Relaxed structures from a DFT study of F on O's site in amorphous In-Zn oxide (In:Zn = 1:3)

They can include metastable forms and reference structures, such as a clean host or a free molecule. Learned potentials proposed many of the starting structures, and made any amorphous part.

A periodic cell (FIn18O80Zn54, charge +1), relaxed in r2SCAN:
153
Lattice="12.3602 0 0 0 12.3602 0 0 0 12.3602" pbc="T T T"
O 11.118 9.995 0.076
O 4.961 6.962 0.36
O 1.092 7.913 0.387
Zn 3.583 1.525 0.474
O 2.871 4.89 0.747
Zn 0.533 9.752 0.727
O 11.498 3.224 0.923
In 1.19 3.644 0.928
O 6.79 4.32 0.87
O 3.887 11.885 0.908
O 6.564 0.846 0.994
O 1.582 1.43 0.982
Zn 11.534 7.015 1.037
Zn 8.767 3.991 1.053
Zn 4.052 8.582 1.328
Zn 2.042 6.526 1.37
O 10.307 12.23 1.426
Zn 8.404 0.312 1.521
O 9.732 5.602 1.488
O 8.823 8.61 1.457
Zn 6.301 2.634 1.783
Zn 5.932 5.89 1.751
Zn 10.832 1.672 1.927
O 4.399 2.276 1.949
Zn 10.292 9.981 1.869
Zn 2.186 12.065 1.88
O 8.896 2.274 1.972
O 0.31 5.582 1.97
O 1.236 10.481 2.339
Zn 3.682 3.96 2.404
Zn 11.041 4.525 2.438
In 5.433 11.995 2.369
O 11.549 8.317 2.501
In 7.122 9.21 2.473
O 5.098 9.765 2.528
Zn 8.92 6.872 2.591
O 7.488 11.318 2.63
O 2.887 7.68 2.69
O 6.982 7.093 2.876
O 1.856 3.626 2.977
Zn 1.142 8.577 3.007
O 4.807 5.185 3.308
O 11.864 1.695 3.6
O 2.405 0.285 3.729
Zn 1.439 1.936 3.738
O 6.583 2.343 3.808
Zn 1.204 5.269 3.805
O 10.133 10.532 3.764
O 10.084 3.949 4.039
In 8.587 2.596 4.052
Zn 11.056 12.285 4.092
Zn 3.933 6.68 4.218
Zn 1.524 10.924 4.401
O 9.453 7.076 4.497
In 10.834 8.687 4.51
Zn 8.33 11.206 4.459
O 5.2 12.079 4.498
O 9.327 0.728 4.601
Zn 5.647 3.943 4.607
O 7.226 9.353 4.614
O 0.521 9.01 4.845
In 5.133 9.871 4.901
Zn 3.618 0.91 5.075
Zn 11.657 3.008 5.106
O 12.167 4.902 5.088
O 2.235 6.223 5.139
In 7.22 7.238 5.108
O 7.112 5.096 5.157
Zn 10.313 5.501 5.21
O 3.011 9.839 5.181
O 5.112 7.693 5.426
O 0.115 11.898 5.426
Zn 2.035 8.087 5.641
In 6.372 1.107 5.739
O 1.672 2.57 5.733
O 4.616 2.575 5.671
O 7.604 11.721 6.244
O 7.945 2.467 6.437
Zn 9.49 1.129 6.531
O 10.222 9.242 6.483
Zn 0.647 5.618 6.622
Zn 11.639 10.592 6.623
O 2.885 0.135 6.765
In 0.86 0.979 6.786
O 11.31 2.193 6.881
In 3.152 3.605 6.896
In 7.93 4.762 6.987
O 9.971 5.048 7.104
O 5.056 9.971 7.118
O 7.976 7.028 7.179
O 12.06 7.146 7.219
Zn 8.918 10.497 7.214
Zn 10.12 7.374 7.349
In 2.996 10.404 7.261
O 4.237 5.355 7.388
Zn 4.831 7.941 7.384
O 10.294 11.919 7.389
O 2.734 8.094 7.58
O 0.892 10.279 7.643
O 5.894 0.759 7.869
Zn 6.379 11.187 7.867
O 1.578 4.72 8.022
Zn 10.64 3.565 8.179
Zn 0.754 8.347 8.151
Zn 3.997 0.603 8.34
Zn 2.836 6.27 8.408
Zn 7.259 2.16 8.476
O 3.426 2.466 8.666
O 7.023 4.191 8.721
O 7.75 10.007 8.671
Zn 5.442 5.373 8.845
O 0.677 0.794 8.934
O 9.327 2.026 8.921
In 10.865 0.574 9.089
In 7.679 7.867 9.147
O 5.557 7.381 9.164
O 9.858 7.836 9.246
O 3.059 11.294 9.284
In 0.957 11.058 9.602
O 11.279 4.576 9.807
Zn 1.997 1.996 9.922
Zn 0.938 4.801 9.887
O 0.751 8.92 10.027
O 11.216 11.038 10
Zn 4.725 2.654 10.171
Zn 10.062 6.021 10.245
O 2.395 6.222 10.339
O 6.661 2.194 10.472
O 5.79 11.429 10.526
O 5.049 4.533 10.61
In 11.062 8.945 10.588
Zn 7.571 10.605 10.562
O 8.123 6.199 10.705
Zn 8.773 1.698 10.836
O 3.575 1.221 10.972
In 7.158 4.345 11.009
O 11.094 1.273 11.121
O 1.036 3.219 11.11
Zn 2.129 8.026 11.098
Zn 5.411 8.124 11.137
O 7.286 8.767 11.161
In 3.872 11.22 11.238
Zn 11.028 3.36 11.343
O 8.533 12.172 11.287
Zn 6.445 0.55 11.493
O 9.042 3.462 11.532
Zn 3.861 5.632 11.628
O 10.593 7.233 11.736
O 3.732 9.129 11.692
F 1.398 11.419 11.713
Zn 10.408 11.752 11.865
Zn 0.36 1.168 11.997
Zn 8.623 7.617 12.118

A periodic cell (FIn18O80Zn54, charge +1), relaxed in HSE06:
153
Lattice="12.3602 0 0 0 12.3602 0 0 0 12.3602" pbc="T T T"
O 11.073 10.012 0.064
O 4.957 6.96 0.351
O 1.079 7.889 0.377
Zn 3.565 1.513 0.489
O 2.84 4.88 0.733
O 11.499 3.228 0.923
In 1.182 3.624 0.937
O 6.802 4.325 0.861
Zn 0.4 9.647 0.859
O 3.882 11.877 0.911
O 6.552 0.835 1.01
O 1.573 1.443 1.006
Zn 8.773 3.999 1.036
Zn 11.506 6.99 1.053
Zn 4.042 8.576 1.318
Zn 2.011 6.511 1.369
O 10.281 12.23 1.421
Zn 8.389 0.324 1.538
O 9.739 5.609 1.503
O 8.793 8.611 1.469
Zn 6.303 2.636 1.784
Zn 5.929 5.887 1.751
Zn 10.83 1.668 1.918
O 4.408 2.308 1.925
Zn 10.207 10.032 1.854
Zn 2.174 12.056 1.876
O 8.897 2.286 1.975
O 0.298 5.581 1.995
Zn 3.668 3.97 2.392
Zn 11.038 4.514 2.445
O 1.248 10.468 2.353
In 5.434 11.966 2.361
O 11.575 8.367 2.464
In 7.105 9.193 2.494
O 5.096 9.757 2.527
Zn 8.909 6.872 2.604
O 7.482 11.295 2.622
O 2.891 7.657 2.678
O 6.977 7.088 2.893
O 1.848 3.629 2.975
Zn 1.187 8.571 3.056
O 4.807 5.174 3.308
O 11.858 1.699 3.599
O 2.411 0.291 3.723
Zn 1.434 1.935 3.735
O 6.602 2.354 3.818
Zn 1.197 5.253 3.826
O 10.126 10.542 3.766
In 8.596 2.586 4.046
O 10.069 3.951 4.046
Zn 11.055 12.294 4.117
Zn 3.934 6.668 4.222
Zn 1.535 10.937 4.402
O 9.479 7.093 4.495
In 10.838 8.707 4.477
Zn 8.322 11.207 4.451
O 5.211 12.074 4.484
O 9.33 0.74 4.61
Zn 5.662 3.947 4.612
O 7.202 9.346 4.619
O 0.51 8.991 4.856
In 5.117 9.865 4.897
Zn 3.622 0.905 5.077
Zn 11.631 3.003 5.105
O 12.16 4.888 5.101
O 2.231 6.234 5.137
In 7.216 7.245 5.121
O 7.106 5.12 5.188
Zn 10.309 5.501 5.216
O 3.005 9.833 5.187
O 5.111 7.696 5.426
O 0.126 11.902 5.431
In 6.375 1.113 5.731
O 1.711 2.552 5.74
O 4.631 2.566 5.675
Zn 2.025 8.083 5.673
O 7.618 11.729 6.23
O 7.934 2.463 6.442
Zn 9.487 1.132 6.546
O 10.236 9.251 6.457
Zn 0.638 5.605 6.634
Zn 11.655 10.591 6.624
O 2.883 0.123 6.765
In 0.866 0.985 6.779
O 11.326 2.189 6.878
In 3.17 3.587 6.905
In 7.936 4.777 6.996
O 9.963 5.037 7.102
O 5.041 9.978 7.101
O 7.986 7.039 7.18
Zn 8.941 10.502 7.221
O 12.072 7.135 7.255
In 2.993 10.406 7.26
O 4.237 5.328 7.401
Zn 10.137 7.416 7.356
Zn 4.826 7.954 7.385
O 10.309 11.922 7.394
O 2.74 8.086 7.594
O 0.906 10.268 7.645
Zn 6.394 11.176 7.811
O 5.9 0.746 7.851
O 1.585 4.699 8.023
Zn 10.64 3.563 8.18
Zn 0.769 8.343 8.175
Zn 4.009 0.593 8.327
Zn 2.838 6.247 8.409
Zn 7.254 2.166 8.457
O 3.453 2.455 8.661
O 7.032 4.196 8.714
O 7.747 10.004 8.653
Zn 5.456 5.379 8.847
O 0.684 0.789 8.914
O 9.351 2.012 8.9
In 10.884 0.568 9.087
In 7.688 7.869 9.144
O 5.574 7.385 9.152
O 9.862 7.861 9.256
O 3.06 11.285 9.286
In 0.961 11.057 9.589
O 11.283 4.576 9.816
Zn 2.022 1.991 9.902
Zn 0.94 4.79 9.891
O 0.747 8.937 10.038
O 11.229 11.036 9.985
Zn 4.739 2.656 10.18
Zn 10.07 6.034 10.25
O 2.395 6.223 10.34
O 6.678 2.196 10.462
Zn 7.553 10.61 10.537
O 5.067 4.535 10.612
In 11.071 8.958 10.595
O 5.782 11.429 10.567
O 8.124 6.197 10.69
Zn 8.775 1.707 10.801
O 3.594 1.23 10.977
In 7.168 4.349 11.003
O 11.106 1.265 11.114
O 1.045 3.19 11.109
Zn 2.122 8.033 11.105
Zn 5.413 8.128 11.131
O 7.292 8.767 11.141
In 3.869 11.227 11.238
Zn 11.033 3.339 11.339
O 8.523 12.182 11.264
Zn 6.462 0.558 11.5
O 9.043 3.466 11.521
Zn 3.857 5.616 11.629
F 1.378 11.572 11.648
O 10.586 7.254 11.738
O 3.733 9.139 11.686
Zn 10.395 11.775 11.85
Zn 0.411 1.151 11.954
Zn 8.625 7.636 12.105

A periodic cell (FIn18O80Zn54, charge -1), relaxed in r2SCAN:
153
Lattice="12.3602 0 0 0 12.3602 0 0 0 12.3602" pbc="T T T"
O 11.15 10.053 0.043
O 4.927 6.91 0.369
O 1.011 7.877 0.354
Zn 3.528 1.508 0.466
O 2.74 4.893 0.659
O 1.451 1.315 0.825
In 1.162 3.482 0.784
O 6.795 4.325 0.847
Zn 0.521 9.703 0.803
O 11.455 3.268 0.865
O 3.921 11.926 0.947
Zn 8.78 3.964 0.982
Zn 11.473 7.077 1.048
O 6.523 0.9 1.056
Zn 1.92 6.498 1.347
Zn 4.032 8.534 1.33
O 9.648 5.64 1.428
Zn 8.381 0.337 1.509
O 8.824 8.647 1.457
O 10.287 12.185 1.461
Zn 5.933 5.883 1.721
Zn 10.866 1.654 1.819
Zn 6.218 2.687 1.757
Zn 2.145 12.019 1.809
O 8.93 2.277 1.931
O 4.308 2.399 1.876
Zn 10.288 10.05 1.875
O 0.201 5.693 2.044
Zn 3.569 4.066 2.327
Zn 11 4.551 2.334
In 5.426 12.017 2.402
O 11.501 8.396 2.516
In 7.115 9.245 2.466
O 5.071 9.751 2.526
O 1.19 10.478 2.454
Zn 8.882 6.888 2.582
O 7.477 11.334 2.641
O 2.805 7.668 2.662
O 6.942 7.126 2.837
O 1.744 3.656 2.866
Zn 1.086 8.58 3.11
O 4.758 5.206 3.258
O 11.876 1.715 3.524
O 2.465 0.351 3.631
Zn 1.444 1.965 3.676
O 6.553 2.366 3.744
Zn 1.099 5.274 3.781
O 10.103 10.534 3.832
In 8.565 2.619 4.01
O 10.042 4.017 3.952
Zn 11.057 12.305 4.049
Zn 3.862 6.694 4.153
Zn 1.626 11.016 4.363
O 9.363 0.78 4.517
Zn 5.631 3.972 4.525
O 9.375 7.107 4.495
Zn 8.327 11.22 4.503
O 5.165 12.092 4.505
In 10.757 8.693 4.552
O 7.197 9.374 4.612
In 5.088 9.875 4.856
Zn 11.542 3.025 4.98
O 7.134 5.096 5.03
O 0.449 8.88 4.968
Zn 3.582 0.953 5.083
O 12.106 4.927 5.135
O 2.189 6.213 5.113
In 7.132 7.246 5.068
Zn 10.244 5.518 5.171
O 2.969 9.858 5.194
O 5.026 7.712 5.34
O 0.168 11.904 5.333
O 1.776 2.572 5.641
O 4.643 2.621 5.643
In 6.331 1.192 5.715
Zn 2.068 8.084 5.693
O 7.666 11.958 6.178
O 7.944 2.561 6.345
Zn 9.349 0.989 6.491
Zn 11.807 10.531 6.523
Zn 0.755 5.589 6.582
In 0.814 1.055 6.674
O 11.211 2.275 6.739
O 10.421 9.085 6.656
O 2.893 0.156 6.756
In 3.204 3.593 6.909
In 7.817 4.783 6.934
O 9.87 5.235 7.101
O 5.127 9.976 7.056
O 7.417 6.954 7.193
In 3.059 10.436 7.292
O 10.429 11.891 7.275
O 4.273 5.379 7.362
Zn 4.95 7.92 7.351
Zn 10.461 7.226 7.483
O 2.819 8.134 7.574
Zn 6.592 11.161 7.623
O 12.345 6.954 7.664
O 0.95 10.375 7.746
O 5.92 0.745 7.858
O 1.66 4.661 7.995
Zn 9.525 10.281 8.001
Zn 10.601 3.591 8.054
Zn 0.887 8.461 8.242
Zn 4.038 0.581 8.364
Zn 2.861 6.288 8.387
Zn 7.241 2.13 8.48
O 0.6 1.009 8.732
O 3.458 2.447 8.66
O 7.004 4.154 8.702
O 7.761 9.996 8.681
O 9.271 1.925 8.843
Zn 5.453 5.395 8.848
In 10.879 0.527 9.044
In 7.629 7.832 9.131
O 5.49 7.388 9.233
O 9.79 7.784 9.215
O 3.147 11.3 9.291
O 11.209 4.557 9.704
In 1.016 11.246 9.728
Zn 0.873 4.873 9.784
O 10.528 10.824 9.775
Zn 1.95 2.012 9.87
O 0.728 9.062 10.092
Zn 4.697 2.655 10.196
Zn 9.998 5.958 10.269
O 2.356 6.286 10.293
O 6.636 2.198 10.494
O 5.019 4.544 10.603
In 11.043 8.935 10.595
Zn 7.558 10.609 10.579
O 8.072 6.183 10.702
O 5.797 11.411 10.666
Zn 8.803 1.679 10.804
O 3.536 1.24 10.965
O 0.968 3.297 10.995
In 7.137 4.316 10.99
O 11.005 1.203 11.089
Zn 2.098 8.081 11.106
Zn 11.102 3.258 11.237
Zn 5.412 8.085 11.153
O 7.286 8.749 11.162
In 3.883 11.16 11.293
O 8.424 12.208 11.441
O 9.064 3.477 11.455
Zn 6.422 0.581 11.553
Zn 3.793 5.646 11.585
Zn 0.497 0.654 11.666
O 10.552 7.231 11.718
O 3.768 9.061 11.708
Zn 10.315 11.738 11.842
Zn 8.598 7.613 12.123
F 1.794 10.89 12.096

A periodic cell (FIn18O80Zn54, charge -1), relaxed in HSE06:
153
Lattice="12.3602 0 0 0 12.3602 0 0 0 12.3602" pbc="T T T"
O 11.136 10.064 0.04
O 4.932 6.9 0.364
O 1.004 7.889 0.359
Zn 3.531 1.478 0.457
O 2.704 4.892 0.643
O 1.458 1.297 0.81
In 1.174 3.443 0.771
O 6.799 4.322 0.839
Zn 0.509 9.719 0.796
O 11.474 3.276 0.867
Zn 8.776 3.973 0.975
O 3.934 11.912 0.953
O 6.52 0.884 1.074
Zn 11.463 7.101 1.055
Zn 1.888 6.491 1.347
Zn 4.032 8.515 1.325
O 9.645 5.646 1.438
Zn 8.377 0.344 1.539
O 8.8 8.646 1.463
O 10.272 12.19 1.462
Zn 5.938 5.878 1.728
Zn 10.859 1.662 1.823
O 4.308 2.439 1.821
Zn 6.217 2.679 1.76
Zn 2.159 12.014 1.821
O 8.929 2.288 1.937
Zn 10.271 10.054 1.88
O 0.183 5.741 2.089
Zn 3.554 4.08 2.307
Zn 11.007 4.563 2.327
In 5.441 11.978 2.395
O 11.483 8.427 2.515
In 7.115 9.227 2.494
O 5.083 9.734 2.526
O 1.188 10.481 2.454
Zn 8.89 6.895 2.601
O 7.477 11.312 2.644
O 2.8 7.658 2.651
O 1.731 3.656 2.847
O 6.948 7.117 2.858
Zn 1.082 8.584 3.095
O 4.751 5.198 3.259
O 11.874 1.713 3.523
O 2.456 0.358 3.638
Zn 1.44 1.976 3.687
O 6.567 2.382 3.753
Zn 1.095 5.268 3.793
O 10.101 10.54 3.848
O 10.028 4.018 3.946
In 8.569 2.618 4.008
Zn 11.056 12.312 4.07
Zn 3.861 6.691 4.153
Zn 1.611 11.017 4.365
O 9.365 0.798 4.528
Zn 5.637 3.979 4.535
O 9.397 7.123 4.509
Zn 8.324 11.221 4.504
O 5.172 12.088 4.488
In 10.766 8.709 4.554
O 7.178 9.366 4.624
In 5.077 9.872 4.857
Zn 11.52 3.023 4.973
O 0.45 8.893 4.95
Zn 3.586 0.935 5.088
O 12.101 4.911 5.133
O 7.124 5.114 5.061
O 2.186 6.224 5.111
In 7.128 7.25 5.086
Zn 10.242 5.511 5.171
O 2.969 9.864 5.197
O 5.026 7.717 5.346
O 0.169 11.917 5.353
O 4.648 2.61 5.645
In 6.333 1.201 5.712
O 1.794 2.567 5.652
Zn 2.051 8.089 5.699
O 7.656 11.972 6.162
O 7.933 2.566 6.353
Zn 9.358 1.004 6.503
Zn 11.804 10.551 6.548
Zn 0.753 5.576 6.577
O 10.428 9.098 6.65
In 0.811 1.071 6.675
O 11.219 2.275 6.729
O 2.889 0.153 6.763
In 3.214 3.577 6.918
In 7.829 4.794 6.941
O 5.107 9.992 7.044
O 9.872 5.225 7.1
O 7.458 6.959 7.194
In 3.047 10.445 7.283
O 10.422 11.897 7.293
O 4.267 5.351 7.373
Zn 4.926 7.952 7.358
Zn 10.464 7.239 7.487
O 12.351 6.979 7.608
O 2.815 8.132 7.577
Zn 6.59 11.161 7.598
O 5.926 0.746 7.849
O 0.956 10.375 7.758
O 1.66 4.651 7.99
Zn 9.519 10.275 8.002
Zn 10.595 3.58 8.059
Zn 0.893 8.458 8.256
Zn 4.046 0.572 8.363
Zn 2.858 6.274 8.381
Zn 7.25 2.139 8.465
O 0.59 1.022 8.716
O 3.472 2.441 8.654
O 7.017 4.16 8.697
O 7.746 9.989 8.662
O 9.299 1.914 8.832
Zn 5.467 5.399 8.843
In 10.895 0.501 9.061
In 7.637 7.831 9.126
O 5.505 7.389 9.214
O 9.795 7.791 9.219
O 3.162 11.278 9.291
O 11.215 4.559 9.713
In 1.043 11.242 9.731
Zn 0.881 4.856 9.787
O 10.489 10.812 9.777
Zn 1.962 2.004 9.853
O 0.713 9.058 10.095
Zn 4.709 2.656 10.193
Zn 10.002 5.967 10.277
O 2.358 6.285 10.291
O 6.65 2.2 10.489
O 5.034 4.543 10.6
In 11.039 8.95 10.599
Zn 7.546 10.609 10.556
O 8.07 6.175 10.694
O 5.793 11.408 10.7
Zn 8.81 1.686 10.782
O 3.553 1.236 10.951
O 0.979 3.276 10.992
In 7.143 4.314 10.986
O 11.001 1.198 11.091
Zn 2.089 8.078 11.111
Zn 5.42 8.074 11.144
O 7.293 8.742 11.139
Zn 11.105 3.252 11.239
In 3.89 11.142 11.294
O 8.413 12.216 11.415
O 9.064 3.48 11.452
Zn 0.497 0.63 11.65
Zn 6.44 0.585 11.561
Zn 3.793 5.628 11.586
O 10.546 7.255 11.718
O 3.778 9.05 11.7
Zn 10.285 11.742 11.847
Zn 8.597 7.621 12.117
F 1.823 10.865 12.111
